Relaxed structures from a DFT study of N,N'-diisopropylformamidine adsorbed on hydroxylated α-Al2O3(0001), with 15.3 bridging OH per nm²

They can include metastable forms and reference structures, such as a clean host or a free molecule. Learned potentials proposed many of the starting structures, and made any amorphous part.

The free adsorbate (C7H16N2), relaxed in r2SCAN+rVV10:
25
C7H16N2
C 2.985 1.072 -0.362
C 2.243 -0.246 -0.166
C 2.696 -0.941 1.114
N 0.816 0.011 -0.092
C 0.083 -0.506 -0.994
N -1.258 -0.29 -1.086
C -2.007 0.408 -0.048
C -3.342 0.853 -0.62
C -2.178 -0.452 1.201
H 2.763 1.747 0.466
H 4.064 0.91 -0.4
H 2.673 1.558 -1.288
H 2.475 -0.906 -1.022
H 2.179 -1.893 1.242
H 3.771 -1.128 1.096
H 2.466 -0.312 1.976
H 0.478 -1.147 -1.796
H -1.776 -0.906 -1.69
H -1.405 1.282 0.214
H -3.939 -0.012 -0.924
H -3.203 1.498 -1.489
H -3.915 1.399 0.129
H -2.68 0.111 1.989
H -2.781 -1.336 0.976
H -1.205 -0.773 1.572

A slab (Al49C7H37N2O84), relaxed in r2SCAN+rVV10 with the first 35 atoms held:
179
Lattice="12.5758 0 0 -6.2879 10.891 0 0 0 31" pbc="T T F"
Al 0.001 0 5
Al 8.085 1.556 5
Al 3.594 3.112 5
Al -0.897 4.668 5
Al 7.187 6.224 5
Al 2.696 7.78 5
Al -1.796 9.335 5
O 11.002 0.59 5.137
O 1.299 1.069 5.137
O 3.871 1.453 5.137
O 6.511 2.146 5.137
O 9.383 2.625 5.137
O -0.621 3.009 5.137
O 2.019 3.702 5.137
O 4.892 4.181 5.137
O 7.464 4.565 5.137
O -2.472 5.258 5.137
O 0.401 5.737 5.137
O 2.972 6.121 5.137
O 5.612 6.814 5.137
O -4.091 7.293 5.137
O -1.519 7.677 5.137
O 1.121 8.369 5.137
O 3.994 8.848 5.137
O 6.565 9.233 5.137
O -3.37 9.925 5.137
O -0.498 10.404 5.137
O 2.074 10.789 5.137
Al 5.391 1.038 6.002
Al 0.899 2.594 6.002
Al 8.984 4.149 6.002
Al 4.492 5.705 6.002
Al 0.001 7.261 6.002
Al -4.49 8.817 6.002
Al 3.594 10.373 6.002
Al 2.696 0.519 6.281
Al 10.78 2.075 6.28
Al 6.288 3.632 6.281
Al 1.798 5.187 6.28
Al -2.695 6.742 6.282
Al 5.391 8.298 6.281
Al 0.899 9.854 6.28
O 4.275 0.065 7.282
O 6.789 0.56 7.28
O 9.599 0.933 7.278
O -0.216 1.621 7.281
O 2.298 2.115 7.279
O 5.107 2.487 7.279
O 7.867 3.176 7.281
O 10.381 3.67 7.278
O 0.614 4.045 7.278
O 3.375 4.734 7.278
O 5.89 5.227 7.277
O 8.699 5.6 7.28
O -1.115 6.289 7.281
O 1.398 6.783 7.278
O 4.207 7.157 7.277
O 6.972 7.845 7.28
O -3.092 8.338 7.279
O -0.283 8.713 7.28
O 2.479 9.401 7.28
O 4.993 9.894 7.279
O -4.773 10.268 7.28
Al 8.086 1.556 8.147
Al 2.698 7.777 8.148
Al 3.595 3.113 8.15
Al -0.898 4.666 8.15
Al 7.186 6.222 8.157
Al -1.796 9.334 8.152
Al -6.284 10.889 8.151
Al 5.387 1.042 8.613
Al 0.897 2.593 8.61
Al 8.977 4.153 8.614
Al 4.492 5.704 8.612
Al -0.004 7.261 8.61
Al -4.493 8.813 8.614
Al 3.595 10.373 8.608
O 8.363 0.121 9.458
O 11.188 0.477 9.468
O 1.112 0.964 9.467
O 3.869 1.673 9.47
O 6.69 2.034 9.481
O 9.197 2.521 9.465
O -0.621 3.233 9.463
O 2.199 3.587 9.466
O 4.697 4.068 9.454
O 7.459 4.781 9.466
O -2.287 5.145 9.469
O 0.214 5.633 9.466
O 2.971 6.346 9.463
O 5.797 6.708 9.458
O 8.298 7.185 9.47
O -1.521 7.901 9.466
O 1.305 8.258 9.466
O 3.807 8.745 9.466
O 6.565 9.456 9.465
O -3.186 9.812 9.472
O -0.685 10.3 9.466
Al 2.695 0.517 10.389
Al 10.786 2.075 10.381
Al 6.275 3.633 10.411
Al 1.797 5.184 10.381
Al -2.696 6.741 10.392
Al 5.394 8.292 10.383
Al 0.899 9.854 10.371
Al 12.554 0.018 10.722
Al 8.071 1.575 10.71
Al 3.571 3.128 10.719
Al -0.921 4.689 10.722
Al 7.161 6.227 10.734
Al 2.672 7.799 10.718
Al -1.817 9.357 10.726
O 6.953 0.441 11.609
O 9.612 1.097 11.563
O -0.42 1.54 11.629
O 2.444 1.999 11.614
O 5.095 2.681 11.613
O 7.669 3.078 11.648
O -2.039 3.552 11.614
O 0.622 4.213 11.569
O 3.173 4.661 11.616
O 6.021 5.112 11.559
H 3.936 5.266 11.606
O 8.712 5.76 11.564
O -1.318 6.21 11.631
O 1.549 6.669 11.612
H -0.563 6.823 11.647
O 4.209 7.332 11.576
O 6.766 7.761 11.626
O -2.941 8.224 11.614
H 7.524 8.371 11.646
O -0.27 8.881 11.563
O 2.276 9.326 11.628
O 5.145 9.775 11.615
H 3.04 9.93 11.634
O -4.769 10.433 11.571
O -2.217 10.879 11.635
H 4.812 0.617 11.664
H 0.336 2.151 11.65
H 8.397 3.723 11.675
H 7.398 0.089 12.383
H 2.861 1.72 12.432
H -1.625 3.263 12.431
H 1.966 6.373 12.425
H -2.555 7.929 12.441
H 5.556 9.483 12.432
H 9.796 1.379 12.458
H 5.183 3.103 12.479
H 0.784 4.487 12.471
H 6.102 4.864 12.504
H 8.861 5.97 12.485
H 4.352 7.633 12.473
H -0.092 9.114 12.474
H -4.603 10.705 12.473
H 7.26 2.509 13.493
H 5.96 6.89 13.8
H 5.923 0.066 13.895
H 8.609 0.229 13.891
H 3.954 5.409 13.961
N 5.66 4.313 14.176
N 7.02 2.466 14.491
C 4.754 5.325 14.709
C 5.487 6.666 14.759
C 8.551 0.603 14.917
C 6.117 3.374 14.918
C 6.043 0.244 14.966
H 4.795 7.475 15.013
H 9.35 1.332 15.064
C 7.194 1.219 15.225
H 5.1 0.661 15.325
H 6.269 6.638 15.524
H -0.076 10.183 15.473
H 2.448 10.642 15.572
H 5.819 3.237 15.964
H 3.588 4.044 16.031
C 4.105 5.007 16.051
H 7.184 1.488 16.288
H 3.37 5.777 16.291
H 4.835 4.991 16.865

A slab (Al49C7H37N2O84), relaxed in r2SCAN+rVV10 with the first 35 atoms held:
179
Lattice="12.5758 0 0 -6.2879 10.891 0 0 0 31" pbc="T T F"
Al 0.001 0 5
Al 8.085 1.556 5
Al 3.594 3.112 5
Al -0.897 4.668 5
Al 7.187 6.224 5
Al 2.696 7.78 5
Al -1.796 9.335 5
O 11.002 0.59 5.137
O 1.299 1.069 5.137
O 3.871 1.453 5.137
O 6.511 2.146 5.137
O 9.383 2.625 5.137
O -0.621 3.009 5.137
O 2.019 3.702 5.137
O 4.892 4.181 5.137
O 7.464 4.565 5.137
O -2.472 5.258 5.137
O 0.401 5.737 5.137
O 2.972 6.121 5.137
O 5.612 6.814 5.137
O -4.091 7.293 5.137
O -1.519 7.677 5.137
O 1.121 8.369 5.137
O 3.994 8.848 5.137
O 6.565 9.233 5.137
O -3.37 9.925 5.137
O -0.498 10.404 5.137
O 2.074 10.789 5.137
Al 5.391 1.038 6.002
Al 0.899 2.594 6.002
Al 8.984 4.149 6.002
Al 4.492 5.705 6.002
Al 0.001 7.261 6.002
Al -4.49 8.817 6.002
Al 3.594 10.373 6.002
Al 2.696 0.519 6.281
Al 10.78 2.075 6.281
Al 6.289 3.631 6.281
Al 1.798 5.187 6.28
Al -2.695 6.742 6.281
Al 5.391 8.298 6.281
Al 0.899 9.854 6.28
O 4.275 0.065 7.281
O 6.79 0.558 7.277
O 9.598 0.932 7.278
O -0.216 1.622 7.282
O 2.297 2.117 7.28
O 5.106 2.487 7.276
O 7.868 3.177 7.28
O 10.383 3.671 7.277
O 0.615 4.045 7.28
O 3.374 4.733 7.279
O 5.89 5.227 7.277
O 8.699 5.601 7.28
O -1.115 6.289 7.281
O 1.399 6.783 7.279
O 4.207 7.156 7.277
O 6.972 7.846 7.28
O -3.092 8.338 7.279
O -0.283 8.712 7.28
O 2.479 9.4 7.28
O 4.993 9.894 7.279
O -4.773 10.269 7.28
Al 8.085 1.555 8.15
Al 3.597 3.112 8.147
Al -0.899 4.666 8.147
Al 2.697 7.777 8.148
Al 7.187 6.223 8.159
Al -1.796 9.334 8.152
Al -6.285 10.889 8.151
Al 5.389 1.038 8.611
Al 0.897 2.594 8.611
Al 8.974 4.151 8.614
Al 4.494 5.704 8.61
Al -0.004 7.264 8.61
Al -4.493 8.814 8.613
Al 3.593 10.374 8.61
O 8.363 0.119 9.461
O 11.187 0.478 9.47
O 1.113 0.966 9.469
O 3.867 1.672 9.461
O 6.694 2.03 9.467
O 9.201 2.519 9.461
O -0.619 3.234 9.468
O 2.198 3.588 9.479
O 4.697 4.066 9.451
O 7.457 4.788 9.465
O -2.289 5.145 9.468
O 0.214 5.636 9.465
O 2.972 6.341 9.466
O 5.797 6.709 9.457
O 8.297 7.187 9.471
O -1.521 7.899 9.467
O 1.305 8.256 9.469
O 3.808 8.743 9.465
O 6.566 9.458 9.465
O -3.187 9.812 9.471
O -0.684 10.298 9.466
Al 2.696 0.516 10.387
Al 10.779 2.073 10.387
Al 6.284 3.626 10.407
Al 1.795 5.186 10.377
Al -2.7 6.741 10.391
Al 5.396 8.293 10.383
Al 0.9 9.854 10.382
Al 12.554 0.018 10.723
Al 8.064 1.577 10.717
Al 3.59 3.118 10.713
Al -0.924 4.688 10.713
Al 7.154 6.227 10.74
Al 2.676 7.804 10.717
Al -1.817 9.357 10.724
O 6.948 0.436 11.612
O 9.606 1.1 11.57
O -0.418 1.542 11.631
O 2.458 2.005 11.621
H 0.339 2.151 11.643
O 5.111 2.664 11.586
O 7.666 3.093 11.613
O -2.036 3.554 11.616
H 8.398 3.731 11.646
O 0.619 4.23 11.591
O 3.195 4.662 11.624
O 6.002 5.113 11.556
H 3.96 5.271 11.582
O 8.708 5.763 11.568
O -1.317 6.208 11.631
O 1.56 6.665 11.618
H -0.575 6.837 11.644
O 4.213 7.325 11.569
O 6.761 7.761 11.632
O -2.943 8.224 11.613
O -0.275 8.876 11.57
O 2.275 9.321 11.629
O 5.144 9.776 11.611
H 3.029 9.935 11.65
O -4.768 10.44 11.573
O -2.217 10.88 11.63
H 4.817 0.613 11.662
H 7.52 8.368 11.652
H 7.37 0.125 12.416
H 2.892 1.703 12.425
H -1.619 3.259 12.429
H 0.688 4.648 12.45
H 1.999 6.402 12.431
H -2.551 7.935 12.44
H 5.549 9.484 12.431
H 9.754 1.383 12.472
H 5.302 2.996 12.481
H 6.015 4.86 12.496
H 8.857 6.002 12.482
H 4.387 7.59 12.472
H -0.113 9.154 12.471
H -4.606 10.716 12.474
H 3.261 4.245 13.421
H 7.085 1.774 13.837
H 1.075 2.79 13.783
H 7.724 4.123 14.039
N 5.688 3.976 14.148
H 0.982 5.404 14.263
N 3.387 4.059 14.427
C 7.248 2.209 14.824
C 1.388 2.692 14.825
C 7 3.713 14.751
H 1.983 1.779 14.91
C 4.641 3.896 14.888
H 8.272 1.994 15.144
C 2.207 3.905 15.261
C 1.369 5.181 15.261
H 0.497 2.58 15.445
H 6.561 1.741 15.536
H 1.962 6.037 15.587
H 0.508 5.078 15.924
H 4.684 3.684 15.964
H 6.991 5.458 16.041
C 7.226 4.393 16.099
H 2.572 3.737 16.28
H 8.27 4.288 16.399
H 6.618 3.95 16.892

A slab (Al49C7H37N2O84), relaxed in r2SCAN+rVV10 with the first 35 atoms held:
179
Lattice="12.5758 0 0 -6.2879 10.891 0 0 0 31" pbc="T T F"
Al 0.001 0 5
Al 8.085 1.556 5
Al 3.594 3.112 5
Al -0.897 4.668 5
Al 7.187 6.224 5
Al 2.696 7.78 5
Al -1.796 9.335 5
O 11.002 0.59 5.137
O 1.299 1.069 5.137
O 3.871 1.453 5.137
O 6.511 2.146 5.137
O 9.383 2.625 5.137
O -0.621 3.009 5.137
O 2.019 3.702 5.137
O 4.892 4.181 5.137
O 7.464 4.565 5.137
O -2.472 5.258 5.137
O 0.401 5.737 5.137
O 2.972 6.121 5.137
O 5.612 6.814 5.137
O -4.091 7.293 5.137
O -1.519 7.677 5.137
O 1.121 8.369 5.137
O 3.994 8.848 5.137
O 6.565 9.233 5.137
O -3.37 9.925 5.137
O -0.498 10.404 5.137
O 2.074 10.789 5.137
Al 5.391 1.038 6.002
Al 0.899 2.594 6.002
Al 8.984 4.149 6.002
Al 4.492 5.705 6.002
Al 0.001 7.261 6.002
Al -4.49 8.817 6.002
Al 3.594 10.373 6.002
Al 2.696 0.519 6.28
Al 10.78 2.075 6.281
Al 6.289 3.631 6.281
Al 1.797 5.187 6.281
Al -2.694 6.743 6.281
Al 5.39 8.298 6.281
Al 0.899 9.854 6.281
O 4.276 0.065 7.279
O 6.79 0.559 7.278
O 9.598 0.933 7.28
O -0.218 1.622 7.281
O 2.296 2.116 7.278
O 5.107 2.489 7.277
O 7.869 3.178 7.28
O 10.383 3.671 7.279
O 0.614 4.045 7.28
O 3.376 4.733 7.281
O 5.89 5.227 7.278
O 8.699 5.601 7.279
O -1.114 6.289 7.281
O 1.399 6.783 7.279
O 4.208 7.157 7.279
O 6.97 7.845 7.28
O -3.092 8.338 7.277
O -0.283 8.712 7.279
O 2.479 9.401 7.282
O 4.992 9.895 7.279
O -4.775 10.268 7.277
Al 0.002 -0.001 8.147
Al 8.085 1.556 8.15
Al 3.596 3.109 8.151
Al -0.897 4.668 8.15
Al 7.187 6.222 8.152
Al 2.696 7.778 8.152
Al -1.795 9.334 8.151
Al 5.388 1.038 8.611
Al 0.897 2.595 8.611
Al 8.979 4.152 8.611
Al 4.489 5.705 8.612
Al -0.002 7.263 8.613
Al -4.492 8.817 8.61
Al 3.59 10.374 8.612
O 8.361 0.122 9.467
O 11.183 0.478 9.475
O 1.111 0.964 9.463
O 3.869 1.676 9.456
O 6.696 2.034 9.465
O 9.197 2.522 9.466
O -0.621 3.232 9.469
O 2.201 3.59 9.471
O 4.705 4.075 9.465
O 7.461 4.788 9.464
O -2.288 5.146 9.467
O 0.216 5.633 9.467
O 2.972 6.346 9.465
O 5.795 6.702 9.467
O 8.298 7.187 9.466
O -1.521 7.899 9.464
O 1.306 8.258 9.47
O 3.808 8.746 9.468
O 6.563 9.456 9.46
O -3.185 9.813 9.463
O -0.682 10.299 9.465
Al 2.701 0.518 10.385
Al 10.774 2.075 10.387
Al 6.288 3.629 10.39
Al 1.801 5.186 10.389
Al -2.695 6.742 10.39
Al 5.391 8.297 10.383
Al 0.899 9.853 10.392
Al 12.562 0.016 10.713
Al 8.059 1.576 10.72
Al 3.575 3.131 10.723
Al -0.92 4.691 10.719
Al 7.163 6.242 10.723
Al 2.674 7.802 10.725
Al -1.818 9.354 10.722
O 6.933 0.446 11.608
H 4.826 0.599 11.64
O 9.6 1.108 11.584
O -0.417 1.547 11.622
O 2.452 1.996 11.596
H 0.335 2.167 11.615
O 5.117 2.656 11.557
O 7.662 3.098 11.628
O -2.046 3.558 11.608
H 8.411 3.717 11.649
O 0.617 4.218 11.585
O 3.171 4.652 11.627
O 6.034 5.114 11.607
O 8.704 5.767 11.568
O -1.323 6.21 11.628
O 1.554 6.666 11.616
O 4.218 7.331 11.571
O 6.768 7.77 11.622
O -2.95 8.226 11.605
H 7.529 8.376 11.633
O -0.278 8.877 11.569
O 2.271 9.322 11.631
O 5.156 9.784 11.623
O -4.763 10.441 11.561
O -2.215 10.876 11.622
H 3.929 5.261 11.654
H -0.576 6.832 11.654
H 3.02 9.941 11.664
H 7.31 0.171 12.447
H 2.817 1.706 12.437
H 6.403 4.828 12.445
H 1.96 6.386 12.44
H 5.588 9.459 12.417
H 9.708 1.431 12.479
H 5.283 2.85 12.48
H -1.663 3.301 12.45
H 0.752 4.556 12.47
H 8.873 6.016 12.477
H 4.381 7.589 12.478
H -2.582 7.959 12.45
H -0.114 9.128 12.477
H -4.587 10.656 12.479
H -0.406 0.923 13.572
H 1.115 2.544 13.671
H 6.995 9.071 13.935
H 4.591 1.364 14.043
H 3.024 3.329 14.207
N 0.135 0.912 14.432
C 1.2 1.754 14.429
H 4.54 9.905 14.372
H 5.376 2.771 14.806
H -4.261 9.911 14.783
C 4.583 2.024 14.915
C -5.276 9.524 14.884
C 3.22 2.691 15.09
N 2.205 1.656 15.213
C 6.35 10.644 15.309
C 4.905 10.172 15.37
H 7.312 8.731 15.636
H 10.542 0.063 15.765
H 4.811 1.413 15.792
H 4.814 9.291 16.006
H 0.378 0.102 16.297
C 3.207 3.578 16.33
H 3.986 4.342 16.273
H 2.241 4.075 16.438
H 3.377 2.972 17.223

A slab (Al49C7H37N2O84), relaxed in r2SCAN+rVV10 with the first 35 atoms held:
179
Lattice="12.5758 0 0 -6.2879 10.891 0 0 0 31" pbc="T T F"
Al 0.001 0 5
Al 8.085 1.556 5
Al 3.594 3.112 5
Al -0.897 4.668 5
Al 7.187 6.224 5
Al 2.696 7.78 5
Al -1.796 9.335 5
O 11.002 0.59 5.137
O 1.299 1.069 5.137
O 3.871 1.453 5.137
O 6.511 2.146 5.137
O 9.383 2.625 5.137
O -0.621 3.009 5.137
O 2.019 3.702 5.137
O 4.892 4.181 5.137
O 7.464 4.565 5.137
O -2.472 5.258 5.137
O 0.401 5.737 5.137
O 2.972 6.121 5.137
O 5.612 6.814 5.137
O -4.091 7.293 5.137
O -1.519 7.677 5.137
O 1.121 8.369 5.137
O 3.994 8.848 5.137
O 6.565 9.233 5.137
O -3.37 9.925 5.137
O -0.498 10.404 5.137
O 2.074 10.789 5.137
Al 5.391 1.038 6.002
Al 0.899 2.594 6.002
Al 8.984 4.149 6.002
Al 4.492 5.705 6.002
Al 0.001 7.261 6.002
Al -4.49 8.817 6.002
Al 3.594 10.373 6.002
Al 2.696 0.519 6.28
Al 10.779 2.075 6.281
Al 6.289 3.63 6.281
Al 1.797 5.187 6.281
Al -2.694 6.742 6.281
Al 5.39 8.299 6.281
Al 0.899 9.855 6.281
O 4.272 0.066 7.279
O 6.788 0.559 7.277
O 9.597 0.933 7.28
O -0.217 1.622 7.28
O 2.298 2.115 7.279
O 5.105 2.489 7.278
O 7.87 3.178 7.28
O 10.382 3.671 7.279
O 0.615 4.044 7.28
O 3.377 4.732 7.281
O 5.891 5.227 7.279
O 8.7 5.602 7.28
O -1.114 6.288 7.281
O 1.4 6.781 7.277
O 4.209 7.155 7.279
O 6.971 7.845 7.282
O -3.092 8.34 7.28
O -0.283 8.71 7.276
O 2.479 9.4 7.279
O 4.993 9.894 7.277
O -4.774 10.268 7.281
Al 0 -0.001 8.147
Al 3.595 3.11 8.15
Al 2.696 7.778 8.15
Al -1.792 9.335 8.148
Al 8.085 1.556 8.158
Al -0.897 4.666 8.152
Al 7.189 6.222 8.151
Al 5.391 1.036 8.611
Al 0.895 2.596 8.61
Al 8.981 4.147 8.613
Al 4.49 5.706 8.611
Al 0 7.261 8.611
Al -4.493 8.818 8.611
Al 3.585 10.374 8.613
O 8.356 0.12 9.464
O 11.184 0.478 9.468
O 1.112 0.968 9.464
O 3.871 1.672 9.469
O 6.695 2.042 9.456
O 9.194 2.521 9.47
O -0.623 3.232 9.466
O 2.204 3.587 9.47
O 4.705 4.075 9.466
O 7.464 4.79 9.465
O -2.288 5.145 9.47
O 0.215 5.631 9.467
O 2.973 6.342 9.463
O 5.797 6.702 9.471
O 8.299 7.191 9.47
O -1.522 7.895 9.462
O 1.306 8.253 9.464
O 3.812 8.742 9.461
O 6.566 9.457 9.467
O -3.191 9.81 9.482
O -0.694 10.29 9.452
Al 2.694 0.516 10.382
Al 10.773 2.074 10.388
Al 6.293 3.626 10.383
Al 1.799 5.186 10.385
Al -2.693 6.74 10.383
Al 5.39 8.297 10.386
Al 0.895 9.851 10.401
Al 12.549 0.022 10.713
Al 8.051 1.559 10.739
Al 3.574 3.134 10.721
Al -0.919 4.688 10.724
Al 7.164 6.242 10.723
Al 2.674 7.801 10.717
Al -1.801 9.344 10.716
O 6.898 0.444 11.549
H 4.846 0.59 11.62
O 9.605 1.097 11.568
O -0.421 1.542 11.629
O 2.459 1.995 11.621
H 0.324 2.167 11.643
O 5.112 2.658 11.57
O 7.66 3.093 11.633
O -2.045 3.557 11.614
O 0.623 4.208 11.57
O 3.172 4.653 11.63
O 6.043 5.109 11.612
O 8.708 5.77 11.568
O -1.316 6.211 11.631
O 1.556 6.662 11.613
O 4.216 7.324 11.571
O 6.769 7.766 11.633
O -2.923 8.222 11.633
H 7.524 8.377 11.643
O -0.273 8.88 11.577
O 2.276 9.316 11.612
O 5.148 9.778 11.615
H 3.007 9.954 11.645
O -4.774 10.455 11.584
O -2.204 10.871 11.646
H 8.419 3.699 11.65
H 3.926 5.267 11.652
H -0.565 6.83 11.655
H 2.892 1.718 12.432
H -1.647 3.265 12.437
H 6.449 4.815 12.431
H 1.971 6.36 12.425
H -2.446 7.898 12.402
H 5.564 9.487 12.43
H -4.689 10.856 12.449
H 6.894 0.193 12.49
H 9.754 1.351 12.478
H 5.285 2.921 12.474
H 0.788 4.48 12.472
H 8.872 6.039 12.471
H 4.367 7.61 12.471
H -0.051 9.199 12.467
H -2.116 10.134 13.501
H -4.472 9.254 13.78
H 2.366 10.584 13.923
H 2.057 8.169 14.002
N 0.365 10.216 14.126
H -3.002 7.289 14.351
N -1.905 9.846 14.462
C 1.716 10.17 14.7
C -4.309 9.66 14.782
H -4.4 10.749 14.75
C 2.166 8.731 14.931
C -0.62 9.865 14.868
H 3.212 8.696 15.247
C -2.821 7.717 15.34
C -2.941 9.241 15.292
H -5.092 9.272 15.435
H -1.826 7.408 15.664
H 1.564 8.25 15.708
H 7.806 1.16 15.753
C 8.149 0.143 15.95
H -0.493 9.545 15.911
H -3.555 7.295 16.03
H 9.195 0.187 16.263
H -2.807 9.627 16.31
H 1.284 10.634 16.788

The free adsorbate (C7H16N2), relaxed in r2SCAN+rVV10:
25
C7H16N2
C -1.875 1.935 1.097
C -1.331 2.133 -0.315
C -0.675 3.505 -0.452
N -0.397 1.131 -0.807
C 0.029 0.213 -0.039
N 0.997 -0.675 -0.426
C 1.094 -1.991 0.192
C -0.019 -2.93 -0.27
C 2.47 -2.574 -0.085
H -1.082 2.009 1.846
H -2.608 2.712 1.318
H -2.369 0.968 1.212
H -2.183 2.108 -1.007
H -0.303 3.647 -1.467
H -1.383 4.303 -0.22
H 0.173 3.585 0.233
H -0.291 0.062 0.999
H 1.21 -0.634 -1.415
H 0.991 -1.829 1.271
H 0.059 -3.109 -1.346
H -1 -2.497 -0.072
H 0.043 -3.894 0.239
H 2.58 -3.549 0.391
H 2.615 -2.713 -1.16
H 3.255 -1.913 0.282
